Relaxed structures from a DFT study of an O vacancy near the interface of amorphous HfO2 on amorphous InGaZn4O7

They can include metastable forms and reference structures, such as a clean host or a free molecule. Learned potentials proposed many of the starting structures, and made any amorphous part.

A reaction's end (Ga11H2Hf40In11O156Zn44), relaxed in r2SCAN:
264
Lattice="11 0 0 0 11 0 0 0 26.5684" pbc="T T T"
O 4.394 8.611 0.135
O 10.95 7.114 0.562
O 2.954 6.465 0.656
In 1.45 2.524 0.842
O 6.77 8.961 0.916
O 9.706 9.49 0.884
Zn 0.134 10.788 1.046
Zn 7.337 7.101 1.117
O 6.166 5.546 1.317
Zn 5.893 1.794 1.441
Zn 2.856 8.362 1.441
O 1.868 9.973 1.395
O 1.28 4.481 1.481
O 5.172 10.976 1.525
In 7.978 10.503 1.601
O 10.836 1.571 2.027
Zn 4.413 6.001 1.975
Zn 3.317 0.06 2.123
Zn 10.142 7.914 2.184
O 7.783 1.435 2.33
O 2.609 1.857 2.466
Zn 5.527 9.121 2.5
O 5.379 3.249 2.58
O 8.884 4.124 2.692
Zn 6.91 4.369 2.702
Ga 9.281 2.361 2.788
O 8.404 7.25 2.794
O 4.216 7.792 2.87
Zn 1.443 5.162 3.234
O 3.426 5.409 3.609
O 7.025 9.94 3.581
Zn 0.972 1.833 3.703
In 3.713 3.21 3.737
O 0.091 6.495 3.656
O 10.247 9.171 3.902
O 3.96 10.58 3.985
In 9.021 5.715 4.142
Zn 5.764 0.229 4.359
O 9.944 1.878 4.528
O 1.697 3.508 4.464
Zn 8.193 8.702 4.495
O 7.067 4.88 4.63
Ga 3.594 7.035 4.602
O 2.17 8.35 4.56
Zn 10.124 10.938 4.706
Ga 0.384 7.947 4.762
O 5.011 2.048 5.014
O 1.243 0.293 5.075
Ga 2.718 10.03 5.153
Zn 6.339 3.356 5.458
O 8.261 7.193 5.694
O 5.032 7.368 5.699
Zn 1.017 4.69 5.936
O 10.022 4.956 5.879
Zn 9.532 3.069 6.115
Zn 6.508 6.138 6.108
O 8.847 10.365 6.059
O 2.356 6.094 6.254
O 5.982 10.841 6.37
Ga 1.144 1.377 6.607
O 0.065 7.925 6.564
Zn 4.639 1.294 6.743
O 7.738 2.406 6.727
Zn 5.337 8.979 6.715
Ga 7.668 0.488 6.914
O 5.295 4.48 6.86
O 3.294 9.499 6.862
O 0.43 3.014 6.971
Zn 10.18 9.566 7.324
O 2.811 1.13 7.353
In 9.443 6.561 7.37
Zn 3.67 5.293 7.479
Zn 1.939 7.658 7.542
O 10.978 0.364 7.637
O 7.58 5.503 7.954
O 6.301 8.319 8.319
In 6.53 3.634 8.389
Ga 2.652 10.471 8.436
O 5.179 1.998 8.492
O 7.687 0.245 8.732
O 9.36 8.429 8.709
O 1.383 9.151 8.748
Zn 0.592 3.913 8.763
O 10.675 5.612 8.79
O 3.432 6.908 8.836
O 2.568 4.155 8.891
Zn 3.272 2.365 9.193
Ga 0.208 0.919 9.366
Zn 4.594 8.351 9.421
Zn 5.72 0.505 9.563
In 6.691 6.432 9.601
O 4.162 10.247 9.577
O 2.012 0.796 9.778
In 7.652 9.301 9.765
O 10.682 2.59 9.918
O 5.282 4.88 10.01
In 10.902 8.9 10.251
Zn 8.184 1.299 10.431
O 7.315 3.074 10.374
In 3.212 5.532 10.447
O 10.158 10.89 10.44
Ga 10.419 5.731 10.637
O 6 7.99 10.826
O 8.384 6.112 10.866
O 4.01 2.122 11.043
O 0.663 7.143 11.005
O 6.834 10.936 11.066
Zn 5.521 3.366 11.349
O 8.917 8.806 11.447
In 3.344 0.014 11.529
Zn 8.362 4.282 11.496
Zn 10.758 2.035 11.762
O 1.638 9.837 11.939
O 2.188 4.621 12.096
O 3.722 6.847 12.132
Zn 2.108 8.001 12.146
H 10.462 3.846 12.237
O 8.967 1.433 12.31
Zn 9.319 10.488 12.266
Zn 2.714 2.705 12.402
Zn 8.323 7.311 12.513
Ga 5.175 7.941 12.554
O 4.7 9.722 12.584
H 10.412 3.434 12.898
Zn 6.349 10.793 12.945
O 1.096 1.705 13.034
Zn 0.555 5.598 13.023
O 5.145 4.036 13.157
O 8.219 4.089 13.436
O 6.563 7.043 13.411
O 3.786 0.94 13.468
Zn 3.484 5.157 13.598
Zn 1.084 10.801 13.707
O 6.535 1.629 13.787
O 9.624 6.637 13.834
O 1.431 7.216 13.783
Ga 8.256 2.273 13.862
Zn 6.523 5.087 13.933
O 10.231 9.959 13.882
O 7.192 9.613 14.272
O 2.958 3.215 14.373
Zn 10.758 8.131 14.376
O 10.993 4.331 14.632
Zn 4.104 10.278 14.614
Hf 4.813 2.252 14.685
O 4.54 8.234 14.748
Hf 1.159 2.713 15.017
O 2.208 9.775 14.95
O 9.345 1.541 15.153
Hf 9.313 5.271 15.354
O 3.115 5.776 15.436
Hf 2.606 7.738 15.442
Hf 8.772 10.329 15.376
Hf 6.532 7.852 15.517
O 7.295 5.893 15.573
O 0.973 0.911 15.702
O 4.787 0.717 16.042
O 5.116 3.797 16.033
O 8.508 8.332 16.085
O 8.222 3.748 16.168
O 0.672 7.932 16.183
O 7.57 0.474 16.539
O 10.272 9.994 16.635
O 1.877 3.336 16.816
Hf 1.335 10.304 16.911
O 5.411 6.576 17.003
O 5.918 9.113 17.011
Hf 3.418 4.667 17.127
O 9.836 6.027 17.117
Hf 8.77 2.075 17.21
O 2.927 8.788 17.219
Hf 6.622 4.713 17.356
Hf 10.128 8.034 17.486
Hf 5.876 0.083 17.67
O 10.271 3.521 18.04
O 1.996 0.705 18.141
Hf 4.511 7.939 18.189
O 10.182 1.033 18.299
O 7.276 2.868 18.302
O 3.008 6.248 18.334
Hf 0.934 2.308 18.518
O 4.917 4.277 18.501
O 7.705 5.801 18.718
O 0.349 9.396 18.668
O 8.759 8.67 18.915
O 7.517 0.294 19.006
O 4.761 9.89 18.973
O 5.12 1.502 19.214
O 2.33 3.812 19.226
Hf 9.578 5.106 19.185
O 0.286 6.834 19.304
Hf 9.378 10.608 19.576
O 5.651 7.421 19.84
Hf 4.204 3.237 20.089
Hf 1.849 5.676 20.096
Hf 7.22 1.99 20.312
Hf 7.675 7.702 20.31
O 8.665 3.629 20.367
Hf 1.085 8.781 20.401
O 0.64 1.999 20.519
O 2.411 10.311 20.596
Hf 4.37 10.976 20.563
O 10.953 4.671 20.74
O 2.751 7.566 20.651
O 8.993 1.122 20.85
O 8.982 6.397 20.936
O 5.914 3.42 21.108
O 10.89 10.348 21.068
O 3.349 1.675 21.188
O 3.583 4.998 21.203
O 8.366 9.514 21.289
O 6.178 0.52 21.433
Hf 10.022 2.741 21.574
Hf 4.699 7.372 21.679
Hf 1.594 0.728 21.857
O 4.721 9.443 21.892
O 10.963 7.975 22.066
O 6.719 7.986 22.171
O 1.41 5.924 22.322
Hf 10.22 5.896 22.478
O 5.759 5.881 22.647
O 7.869 2.538 22.67
Hf 6.601 10.04 22.725
O 1.737 3.224 22.942
Hf 9.905 9.868 22.867
O 10.842 1.151 22.952
Hf 6.549 4.062 22.979
O 1.616 9.716 23.032
Hf 2.951 4.656 23.145
O 10.312 3.941 23.209
O 8.287 5.484 23.448
O 3.584 7.291 23.375
Hf 1.552 7.699 23.468
O 4.63 3.472 23.63
O 8.294 10.887 23.562
O 2.365 0.978 23.804
O 8.848 8.262 23.788
Hf 7.115 7.073 24.103
O 5.735 0.587 24.232
Hf 0.542 2.462 24.492
O 10.965 6.718 24.486
O 6.067 8.888 24.512
Hf 7.762 1.502 24.663
O 10.77 9.689 24.771
Hf 4.066 1.878 24.86
Zn 9.145 4.138 24.903
O 2.46 5.671 24.854
O 7.187 3.573 24.978
Hf 1.842 10.419 25.04
O 9.548 2.094 25.113
O 5.604 6.106 25.257
O 2.141 8.394 25.295
Hf 3.916 7.151 25.479
O 2.404 2.914 25.584
O 10.992 4.101 25.746
Hf 9.851 8.097 25.654
O 3.674 0.024 25.775
O 8.188 6.999 25.92
O 0.812 0.892 26.058
Hf 5.568 10.177 26.068
O 7.296 0.38 26.322
Zn 5.912 4.394 26.273
O 5.117 2.595 26.382
Hf 1.094 5.648 26.407

A reaction's end (Ga11H2Hf40In11O156Zn44), relaxed in r2SCAN:
264
Lattice="11 0 0 0 11 0 0 0 26.5684" pbc="T T T"
O 4.39 8.603 0.088
O 10.954 7.11 0.531
O 2.96 6.436 0.623
In 1.469 2.513 0.858
O 6.749 8.953 0.911
O 9.698 9.481 0.867
Zn 0.11 10.795 1.044
Zn 7.311 7.088 1.083
O 1.879 9.976 1.238
O 6.147 5.535 1.294
Zn 2.858 8.353 1.412
Zn 5.859 1.766 1.451
O 1.27 4.473 1.468
O 5.153 10.947 1.525
In 7.967 10.478 1.612
O 10.823 1.553 2.011
Zn 4.393 5.957 1.977
Zn 3.297 0.023 2.132
Zn 10.145 7.904 2.162
O 7.74 1.405 2.335
O 2.589 1.812 2.477
O 5.3 3.241 2.528
Zn 5.513 9.09 2.516
O 8.857 4.066 2.574
Zn 6.876 4.29 2.639
O 8.398 7.227 2.724
Ga 9.256 2.309 2.782
O 4.178 7.771 2.83
Zn 1.411 5.128 3.239
O 3.393 5.379 3.592
O 0.07 6.497 3.604
O 7.008 9.913 3.587
Zn 0.936 1.78 3.707
In 3.692 3.175 3.765
O 10.202 9.155 3.889
In 9.007 5.644 4.001
O 3.931 10.549 4.003
Zn 5.746 0.201 4.375
O 9.906 1.816 4.523
O 1.667 3.465 4.455
O 2.129 8.349 4.502
Zn 8.191 8.661 4.455
O 7.065 4.788 4.551
Ga 3.52 7.009 4.582
Ga 0.353 7.94 4.735
Zn 10.09 10.879 4.824
O 5.013 2.021 5.018
O 1.198 0.264 5.089
Ga 2.674 10.006 5.169
Zn 6.386 3.285 5.467
O 8.18 7.103 5.574
O 4.988 7.372 5.626
O 10.031 4.87 5.721
Zn 1.04 4.654 5.935
Zn 6.425 6.091 5.923
Zn 9.538 3.007 6.117
O 2.368 6.083 6.22
O 8.906 10.203 6.214
O 5.973 10.793 6.388
O 0.065 7.885 6.549
Ga 1.134 1.396 6.598
O 7.753 2.308 6.734
Zn 5.298 8.94 6.687
Zn 4.643 1.265 6.755
O 5.359 4.524 6.849
Ga 7.692 0.38 6.936
O 3.154 9.415 6.899
O 0.433 3.036 7.022
In 9.432 6.433 7.109
O 2.799 1.092 7.33
Zn 3.688 5.293 7.449
Zn 1.924 7.658 7.551
Zn 10.342 9.471 7.55
O 10.929 0.429 7.651
O 7.744 5.355 7.979
O 6.294 8.286 8.267
In 6.59 3.558 8.359
Ga 2.56 10.472 8.445
O 5.157 1.987 8.514
O 10.754 5.682 8.604
O 7.67 0.168 8.78
Zn 0.64 4.008 8.825
O 3.402 6.986 8.844
O 9.32 8.092 8.809
O 1.18 9.214 8.829
O 2.614 4.199 8.886
Zn 3.268 2.384 9.161
Ga 0.157 1.131 9.321
In 6.725 6.389 9.44
Zn 4.63 8.397 9.408
Zn 5.733 0.447 9.514
O 4.105 10.272 9.55
O 1.962 0.845 9.764
In 7.684 9.256 9.753
Ga 10.03 6.688 9.932
O 5.325 4.891 9.992
O 10.74 2.774 10.053
O 7.297 3.02 10.398
In 3.289 5.587 10.427
O 10.144 0.155 10.524
Zn 8.159 1.249 10.52
In 0.154 9.286 10.738
O 6.183 7.939 10.752
O 8.512 6.047 10.858
O 3.895 2.247 11.104
O 0.359 7.197 11.084
O 6.738 10.949 11.15
Zn 5.5 3.404 11.352
O 9.004 8.876 11.432
In 3.375 0.151 11.497
Zn 8.335 4.221 11.462
Zn 10.662 1.794 11.803
H 10.675 4.242 11.776
O 1.661 9.986 12.04
O 2.081 4.821 12.06
O 3.925 6.732 12.189
Zn 2.496 2.923 12.263
O 4.398 9.425 12.32
O 8.886 1.487 12.447
Ga 5.383 7.89 12.426
H 10.379 4.288 12.474
Zn 8.481 7.322 12.502
Zn 2.717 8.384 12.481
Zn 8.76 10.448 12.531
Zn 0.657 6.081 12.695
Zn 6.083 0.1 12.998
O 1.079 1.769 13.027
O 5.168 4.108 13.174
O 8.308 4.205 13.419
O 4.212 0.741 13.458
O 6.724 7.163 13.459
Zn 3.509 5.221 13.567
O 9.855 6.632 13.749
O 1.607 7.463 13.732
Zn 1.021 10.875 13.831
Zn 6.573 5.139 13.887
O 10.236 9.989 13.854
O 6.597 1.881 13.969
Ga 8.338 2.405 14.01
O 7.372 9.975 13.979
O 2.981 3.151 14.237
Zn 10.844 8.221 14.396
Hf 4.839 2.373 14.735
O 10.862 4.166 14.711
O 4.582 8.345 14.844
Zn 4.125 10.324 14.866
Hf 1.172 2.733 15.002
O 2.217 9.816 15.03
O 9.411 1.535 15.244
Hf 9.34 5.284 15.296
O 3.114 5.787 15.424
Hf 8.805 10.368 15.405
Hf 2.626 7.749 15.529
O 7.279 5.877 15.581
Hf 6.489 7.804 15.611
O 1.012 0.934 15.712
O 8.457 8.376 16.003
O 4.779 0.825 16.132
O 8.233 3.73 16.123
O 5.101 3.871 16.076
O 0.694 7.787 16.175
O 7.591 0.481 16.573
O 10.361 9.92 16.594
O 1.929 3.362 16.785
O 5.423 6.645 17.02
O 5.944 9.173 17.045
Hf 1.373 10.363 16.982
O 9.777 6.032 17.087
Hf 8.807 2.096 17.239
Hf 3.419 4.721 17.161
O 2.933 8.878 17.273
Hf 6.656 4.723 17.374
Hf 10.174 8.007 17.504
Hf 5.902 0.153 17.712
O 10.273 3.529 18.069
O 2.05 0.772 18.173
Hf 4.524 8.018 18.23
O 10.248 1.008 18.265
O 7.303 2.934 18.315
O 3.012 6.341 18.311
Hf 0.961 2.365 18.517
O 4.938 4.352 18.52
O 7.704 5.857 18.723
O 0.403 9.372 18.692
O 8.772 8.713 18.878
O 7.554 0.378 19.024
O 4.785 9.955 19.009
O 5.152 1.564 19.24
O 2.348 3.893 19.185
Hf 9.593 5.156 19.178
O 0.222 6.771 19.19
Hf 9.39 10.642 19.595
O 5.656 7.464 19.844
Hf 4.226 3.302 20.097
Hf 1.825 5.726 20.093
Hf 7.693 7.742 20.291
Hf 7.249 2.056 20.354
O 8.679 3.693 20.396
O 0.675 2.061 20.507
Hf 1.146 8.898 20.461
Hf 4.407 0.053 20.599
O 2.752 7.61 20.647
O 2.444 10.405 20.634
O 10.973 4.71 20.733
O 9.035 1.187 20.839
O 8.995 6.446 20.928
O 5.924 3.489 21.111
O 10.91 10.427 21.076
O 3.383 1.753 21.213
O 3.562 5.021 21.201
O 8.398 9.553 21.268
O 6.215 0.566 21.445
Hf 10.059 2.801 21.57
Hf 4.717 7.419 21.692
Hf 1.614 0.824 21.894
O 4.74 9.492 21.901
O 10.987 8.008 22.031
O 6.74 8.028 22.152
O 1.412 5.942 22.305
Hf 10.206 5.941 22.494
O 5.767 5.925 22.626
O 7.843 2.567 22.658
Hf 6.627 10.072 22.733
O 1.707 3.183 22.909
Hf 9.94 9.903 22.879
O 10.841 1.193 22.953
Hf 6.549 4.104 22.994
O 1.599 9.732 23.032
Hf 2.912 4.634 23.127
O 10.305 3.988 23.208
O 8.278 5.509 23.435
O 3.594 7.336 23.372
Hf 1.561 7.712 23.463
O 4.618 3.502 23.625
O 8.319 10.92 23.555
O 2.373 0.975 23.83
O 8.873 8.281 23.76
Hf 7.123 7.107 24.091
O 5.746 0.605 24.213
O 10.956 6.738 24.45
Hf 0.524 2.466 24.522
O 6.105 8.919 24.497
Hf 7.748 1.516 24.674
O 2.44 5.677 24.811
O 10.771 9.719 24.784
Hf 4.073 1.889 24.854
Zn 9.141 4.16 24.907
O 7.197 3.594 24.977
O 9.54 2.109 25.113
Hf 1.855 10.418 25.089
O 5.617 6.109 25.226
O 2.126 8.382 25.294
Hf 3.916 7.129 25.464
O 2.405 2.938 25.578
Hf 9.855 8.114 25.648
O 10.981 4.12 25.728
O 3.695 0.041 25.77
O 8.19 7.022 25.895
O 0.807 0.915 26.052
Hf 5.571 10.177 26.073
O 7.305 0.369 26.315
Zn 5.91 4.392 26.268
O 5.144 2.58 26.36
Hf 1.101 5.642 26.402

A reaction's end (Ga11H2Hf40In11O156Zn44), relaxed in r2SCAN:
264
Lattice="11 0 0 0 11 0 0 0 26.5684" pbc="T T T"
O 4.388 8.617 0.119
O 10.944 7.124 0.549
O 2.948 6.477 0.648
In 1.469 2.525 0.843
O 6.769 8.977 0.91
O 9.71 9.505 0.87
Zn 7.339 7.12 1.116
Zn 0.145 10.795 1.054
O 6.174 5.561 1.318
Zn 5.904 1.801 1.424
Zn 2.86 8.376 1.432
O 1.864 9.978 1.446
O 1.282 4.487 1.47
O 5.173 10.986 1.517
In 7.985 10.52 1.587
O 10.856 1.582 2.03
Zn 4.423 6.031 1.964
Zn 3.325 0.072 2.132
Zn 10.158 7.937 2.172
O 7.801 1.45 2.324
O 2.626 1.873 2.469
Zn 5.537 9.151 2.506
O 5.403 3.252 2.574
O 8.902 4.139 2.679
Zn 6.927 4.377 2.697
Ga 9.3 2.374 2.784
O 8.421 7.271 2.787
O 4.228 7.818 2.863
Zn 1.47 5.188 3.213
O 3.45 5.435 3.604
O 0.119 6.527 3.637
O 7.046 9.964 3.575
Zn 0.991 1.856 3.713
In 3.739 3.23 3.731
O 10.264 9.2 3.889
O 3.992 10.617 3.988
In 9.045 5.731 4.121
Zn 5.797 0.264 4.359
O 1.722 3.54 4.442
O 9.967 1.904 4.527
Zn 8.219 8.725 4.482
O 7.094 4.897 4.621
Ga 3.618 7.065 4.598
O 2.199 8.385 4.569
Ga 0.412 7.983 4.74
Zn 10.153 10.962 4.712
O 5.04 2.09 5.026
O 1.267 0.319 5.1
Ga 2.753 10.064 5.158
Zn 6.381 3.381 5.481
O 8.264 7.213 5.681
O 5.059 7.4 5.689
Zn 1.058 4.727 5.912
O 10.055 4.993 5.859
Zn 9.578 3.102 6.119
Zn 6.529 6.165 6.089
O 8.904 10.383 6.081
O 2.399 6.122 6.252
O 6.031 10.87 6.359
O 0.089 7.953 6.541
Ga 1.167 1.408 6.633
Zn 4.68 1.312 6.746
O 7.785 2.436 6.735
Zn 5.388 9.004 6.721
Ga 7.717 0.512 6.917
O 5.383 4.543 6.89
O 3.363 9.545 6.854
O 0.483 3.068 6.95
In 9.478 6.612 7.326
O 2.847 1.17 7.36
Zn 10.269 9.613 7.354
Zn 3.733 5.342 7.475
Zn 1.969 7.675 7.545
O 10.984 0.452 7.686
O 7.684 5.509 8.015
O 6.362 8.324 8.319
In 6.597 3.646 8.421
Ga 2.701 10.505 8.42
O 5.22 2.029 8.488
O 7.692 0.269 8.729
Zn 0.684 3.977 8.739
O 10.746 5.669 8.729
O 9.424 8.448 8.726
O 1.386 9.223 8.662
O 3.475 6.937 8.829
O 2.652 4.195 8.886
Zn 3.314 2.388 9.198
Ga 0.242 1.041 9.422
Zn 4.677 8.345 9.427
Zn 5.746 0.527 9.56
O 4.196 10.241 9.572
In 6.827 6.422 9.658
In 7.706 9.333 9.746
O 2.048 0.801 9.781
O 10.796 2.717 9.916
O 5.382 4.904 10.048
In 10.989 9.122 10.257
O 10.1 0.016 10.424
O 7.345 3.06 10.413
Zn 8.215 1.278 10.483
In 3.324 5.55 10.451
Ga 10.437 6.075 10.483
O 6.107 7.971 10.841
O 8.573 6.012 10.925
O 0.689 7.345 10.909
O 4.045 2.122 11.04
O 6.84 10.923 11.058
Zn 5.561 3.35 11.376
O 8.958 8.82 11.439
In 3.363 0.02 11.508
H 0.043 5.038 11.512
Zn 8.461 4.155 11.622
Zn 10.587 2.403 11.857
O 1.613 9.874 11.9
O 2.321 4.618 12.089
O 3.73 6.944 12.05
Zn 2.099 8.029 12.147
H 9.918 3.784 12.235
Zn 9.331 10.491 12.304
O 8.916 1.373 12.407
Zn 2.685 2.672 12.381
Zn 8.322 7.356 12.53
Ga 5.194 7.961 12.56
O 4.725 9.745 12.573
Zn 6.385 10.799 12.945
O 0.997 1.785 12.975
Zn 0.646 5.465 13.078
O 5.112 4.005 13.174
O 6.569 7.031 13.402
O 3.704 0.939 13.457
O 8.083 4.09 13.598
Zn 3.481 5.089 13.648
O 1.423 7.156 13.739
Zn 1.063 10.85 13.678
O 6.489 1.607 13.821
O 9.589 6.627 13.824
Ga 8.219 2.26 13.928
O 10.239 9.93 13.91
Zn 6.433 5.099 13.985
O 7.212 9.598 14.266
O 2.897 3.191 14.385
Zn 10.756 8.087 14.35
O 10.946 4.304 14.561
Zn 4.08 10.267 14.582
Hf 4.76 2.238 14.692
O 4.543 8.214 14.709
O 2.193 9.723 14.874
Hf 1.084 2.675 14.983
O 9.354 1.573 15.219
Hf 9.251 5.229 15.296
O 3.091 5.755 15.439
Hf 2.603 7.723 15.404
Hf 8.783 10.312 15.402
Hf 6.531 7.861 15.523
O 0.983 0.841 15.616
O 7.256 5.908 15.604
O 4.741 0.689 16.034
O 5.067 3.78 16.044
O 8.494 8.338 16.104
O 8.175 3.753 16.24
O 0.668 7.917 16.153
O 7.54 0.469 16.526
O 10.269 9.975 16.678
O 1.803 3.313 16.797
Hf 1.33 10.263 16.872
O 5.38 6.586 17.008
O 5.897 9.114 17.012
Hf 3.361 4.638 17.136
O 9.793 5.997 17.061
O 2.932 8.782 17.165
Hf 8.722 2.071 17.256
Hf 6.595 4.734 17.375
Hf 10.143 7.978 17.49
Hf 5.845 0.081 17.656
O 1.951 0.685 18.097
O 10.238 3.501 18.067
Hf 4.481 7.935 18.184
O 10.164 1.019 18.305
O 2.963 6.246 18.324
O 7.236 2.895 18.35
Hf 0.906 2.293 18.507
O 4.88 4.295 18.501
O 7.69 5.841 18.73
O 0.423 9.306 18.656
O 8.776 8.665 18.919
O 7.505 0.327 18.991
O 4.734 9.894 18.971
O 5.09 1.507 19.207
O 2.31 3.813 19.195
Hf 9.574 5.116 19.166
O 0.191 6.717 19.21
Hf 9.341 10.612 19.576
O 5.622 7.418 19.833
Hf 4.185 3.25 20.086
Hf 1.808 5.675 20.073
Hf 7.206 2.015 20.329
Hf 7.659 7.683 20.282
O 8.643 3.651 20.398
Hf 1.108 8.847 20.431
O 0.631 2.013 20.515
O 2.72 7.568 20.633
O 2.406 10.36 20.6
Hf 4.37 10.997 20.561
O 10.936 4.667 20.749
O 8.977 1.136 20.852
O 8.964 6.401 20.943
O 5.887 3.437 21.113
O 10.868 10.378 21.053
O 3.346 1.697 21.195
O 3.538 4.988 21.197
O 8.339 9.526 21.282
O 6.169 0.528 21.433
Hf 10.012 2.757 21.569
Hf 4.684 7.381 21.674
Hf 1.587 0.775 21.867
O 4.715 9.449 21.881
O 10.951 7.982 22.047
O 6.708 7.98 22.154
O 1.386 5.927 22.319
Hf 10.197 5.9 22.475
O 5.727 5.889 22.645
O 7.829 2.54 22.677
Hf 6.603 10.031 22.704
O 1.695 3.202 22.923
Hf 9.893 9.88 22.855
O 10.827 1.155 22.961
Hf 6.521 4.074 22.985
O 1.597 9.721 23.005
Hf 2.907 4.642 23.134
O 10.282 3.946 23.215
O 8.259 5.489 23.45
O 3.563 7.315 23.366
Hf 1.53 7.701 23.462
O 4.599 3.482 23.629
O 8.281 10.892 23.56
O 2.376 0.979 23.797
O 8.835 8.271 23.776
Hf 7.102 7.084 24.098
O 5.715 0.607 24.24
Hf 0.505 2.473 24.504
O 10.945 6.727 24.477
O 6.063 8.904 24.497
Hf 7.742 1.511 24.651
O 2.439 5.682 24.839
O 10.762 9.696 24.754
Hf 4.057 1.884 24.862
Zn 9.116 4.154 24.909
O 7.163 3.58 24.983
Hf 1.83 10.429 25.018
O 9.526 2.103 25.124
O 5.592 6.118 25.254
O 2.126 8.409 25.288
Hf 3.901 7.159 25.465
O 2.375 2.932 25.566
Hf 9.84 8.108 25.644
O 10.963 4.12 25.744
O 3.655 0.032 25.784
O 8.178 7.013 25.913
O 0.807 0.894 26.054
Hf 5.556 10.189 26.062
O 7.277 0.401 26.322
Zn 5.896 4.408 26.279
O 5.085 2.618 26.391
Hf 1.082 5.653 26.4
